Relaxed crystal structures

Sr2CaTi3O9 (P4/mmm), relaxed in r2SCAN:
{"group": "P4/mmm", "cell": {"a": 3.889, "c": 11.661}, "sites": [["Sr", "2g", 0, 0, 0.3318], ["Ca", "1a", 0, 0, 0], ["Ti", "1d", 0.5, 0.5, 0.5], ["Ti", "2h", 0.5, 0.5, 0.1638], ["O", "1c", 0.5, 0.5, 0], ["O", "2e", 0, 0.5, 0.5], ["O", "2h", 0.5, 0.5, 0.3321], ["O", "4i", 0, 0.5, 0.1622]]}

Ti2O3 (Fddd), no spin, relaxed in r2SCAN:
{"group": "Fddd", "origin": 2, "cell": {"a": 8.172, "b": 5.87, "c": 17.561}, "sites": [["Ti", "16g", 0.125, 0.125, 0.0346], ["Ti", "16g", 0.125, 0.125, 0.3816], ["O", "16f", 0.125, 0.3503, 0.125], ["O", "32h", 0.1239, 0.3837, 0.4551]]}
